Relaxed structures: P-3m1 PtSe2(0001) on P4/mmm TiAl(101)

7 cells of PtSe2(0001) on 6 of TiAl(101), with [41-50] along [1-3-1]; the film is strained by +0.0% and −1.5% in the plane and +1.1% along its normal. The learned potential PET-MAD placed the film on the substrate, for up to three pairs of terminations. DFT then relaxed up to 6 Å on each side of the interface, with the rest of the substrate held and the rest of the film rigid, and the same atoms of each slab alone.

The interface (30 Al, 21 Pt, 42 Se and 30 Ti atoms), relaxed in r2SCAN+rVV10:
123
Lattice="8.4186 4.9365 0 -8.4186 4.9365 0 0 0 38.4" pbc="T T F"
Al -1.405 1.052 6.793
Al 1.401 1.052 6.793
Al -4.211 5.988 6.793
Al -1.405 5.988 6.793
Al 1.401 5.988 6.793
Al 4.207 5.988 6.793
Ti -5.614 3.506 6.914
Ti -2.808 3.506 6.914
Ti -0.002 3.506 6.914
Ti 2.805 3.506 6.914
Ti 5.611 3.506 6.914
Ti -0.002 8.443 6.914
Ti -0.001 0.156 9.194
Al -4.208 2.625 9.17
Al -1.402 2.625 9.17
Al 1.404 2.625 9.17
Al 4.21 2.625 9.17
Ti -5.614 5.093 9.194
Ti -2.807 5.093 9.194
Ti -0.001 5.093 9.194
Ti 2.805 5.093 9.194
Ti 5.611 5.093 9.194
Al -1.402 7.562 9.17
Al 1.404 7.562 9.17
Ti -2.806 1.746 11.483
Ti 0 1.746 11.483
Ti 2.806 1.746 11.483
Al -7.016 4.214 11.483
Al -4.209 4.214 11.483
Al -1.403 4.214 11.483
Al 1.403 4.214 11.483
Al 4.209 4.214 11.483
Al 7.016 4.214 11.483
Ti -2.806 6.683 11.483
Ti 0 6.683 11.483
Ti 2.806 6.683 11.483
Al -1.379 0.867 13.739
Ti 5.621 3.299 13.731
Al 1.424 0.866 13.779
Ti -5.622 3.318 13.818
Ti -2.795 3.305 13.804
Ti 2.807 3.333 13.773
Al -4.207 5.787 13.831
Al -1.387 5.782 13.848
Al 1.383 5.796 13.835
Al 4.195 5.799 13.758
Ti 0 8.262 13.767
Ti 0.011 3.346 13.856
Ti 0.043 0.026 16.031
Al -1.379 2.369 16.015
Al 1.417 2.439 16.002
Al 4.212 2.538 16
Ti 5.632 4.929 15.956
Al 4.239 7.349 16.005
Al -1.42 7.429 15.996
Al 1.401 7.383 16.044
Ti -5.605 4.923 16.144
Ti 2.808 4.961 16.104
Ti -2.818 4.895 16.151
Ti -0.028 4.974 16.439
Se -4.099 6.103 18.146
Se -1.673 3.556 18.224
Se 1.89 4.059 18.253
Se -0.464 6.981 18.324
Se 3.138 7.716 18.337
Se 0.738 0.477 18.392
Se 5.543 4.816 18.424
Pt 2.307 1.951 19.706
Pt -0.07 4.845 19.744
Pt -1.297 1.276 19.816
Pt -3.674 4.127 19.817
Pt 3.516 5.505 19.758
Pt -2.504 7.642 19.75
Pt 1.135 8.334 19.862
Se 0.313 2.728 21.039
Se 3.871 3.373 21.002
Se -2.061 5.568 21.045
Se -3.316 1.999 21.071
Se -5.662 4.821 21.085
Se 1.528 6.197 21.08
Se -0.889 9.044 21.093
Se 0.712 0.61 23.615
Se -1.693 3.431 23.615
Se 1.915 4.136 23.615
Se 5.523 4.842 23.615
Se -4.099 6.252 23.615
Se -0.491 6.957 23.615
Se 3.117 7.662 23.615
Pt -1.298 1.322 24.933
Pt 2.31 2.028 24.933
Pt -3.704 4.143 24.933
Pt -0.096 4.848 24.933
Pt 3.512 5.554 24.933
Pt -2.501 7.669 24.933
Pt 1.107 8.374 24.933
Se -3.307 2.036 26.251
Se 0.301 2.741 26.251
Se 3.909 3.446 26.251
Se -5.712 4.856 26.251
Se -2.104 5.562 26.251
Se 1.503 6.267 26.251
Se -0.902 9.088 26.251
Se 0.683 0.661 28.973
Se -1.722 3.482 28.973
Se 1.886 4.187 28.973
Se 5.494 4.892 28.973
Se -4.127 6.303 28.973
Se -0.519 7.008 28.973
Se 3.089 7.713 28.973
Pt -1.326 1.375 30.276
Pt 2.282 2.08 30.276
Pt -3.732 4.196 30.276
Pt -0.124 4.901 30.276
Pt 3.484 5.606 30.276
Pt -2.529 7.722 30.276
Pt 1.079 8.427 30.276
Se -3.337 2.089 31.6
Se 0.271 2.794 31.6
Se 3.879 3.499 31.6
Se -5.742 4.91 31.6
Se -2.134 5.615 31.6
Se 1.474 6.32 31.6
Se -0.931 9.141 31.6

The strained slab of P-3m1 PtSe2(0001) alone (21 Pt and 42 Se atoms), relaxed in r2SCAN+rVV10:
63
Lattice="8.4186 4.9365 0 -8.4186 4.9365 0 0 0 26.88" pbc="T T F"
Se 0.786 0.639 6.774
Se -1.619 3.46 6.774
Se 1.989 4.165 6.775
Se 5.596 4.869 6.774
Se -4.025 6.28 6.775
Se -0.417 6.985 6.776
Se 3.19 7.689 6.775
Pt -1.225 1.352 8.097
Pt 2.383 2.058 8.098
Pt -3.629 4.172 8.098
Pt -0.022 4.878 8.099
Pt 3.587 5.583 8.099
Pt -2.427 7.699 8.099
Pt 1.18 8.404 8.097
Se -3.236 2.066 9.401
Se 0.373 2.772 9.399
Se 3.981 3.476 9.401
Se -5.64 4.887 9.399
Se -2.033 5.591 9.401
Se 1.576 6.298 9.4
Se -0.83 9.118 9.401
Se 0.754 0.69 12.121
Se -1.651 3.511 12.121
Se 1.957 4.216 12.121
Se 5.565 4.921 12.121
Se -4.056 6.332 12.121
Se -0.448 7.037 12.121
Se 3.16 7.742 12.121
Pt -1.256 1.402 13.439
Pt 2.352 2.107 13.439
Pt -3.661 4.223 13.439
Pt -0.053 4.928 13.439
Pt 3.555 5.633 13.439
Pt -2.459 7.749 13.439
Pt 1.149 8.454 13.439
Se -3.265 2.115 14.757
Se 0.343 2.82 14.757
Se 3.951 3.525 14.757
Se -5.67 4.936 14.757
Se -2.062 5.641 14.757
Se 1.546 6.346 14.757
Se -0.86 9.167 14.757
Se 0.726 0.74 17.479
Se -1.68 3.561 17.479
Se 1.928 4.266 17.479
Se 5.536 4.972 17.479
Se -4.085 6.382 17.479
Se -0.477 7.087 17.479
Se 3.131 7.792 17.479
Pt -1.284 1.454 18.782
Pt 2.324 2.159 18.782
Pt -3.689 4.275 18.782
Pt -0.081 4.98 18.782
Pt 3.527 5.685 18.782
Pt -2.487 7.801 18.782
Pt 1.121 8.506 18.782
Se -3.294 2.168 20.106
Se 0.314 2.873 20.106
Se 3.922 3.579 20.106
Se -5.7 4.989 20.106
Se -2.092 5.694 20.106
Se 1.516 6.399 20.106
Se -0.889 9.22 20.106
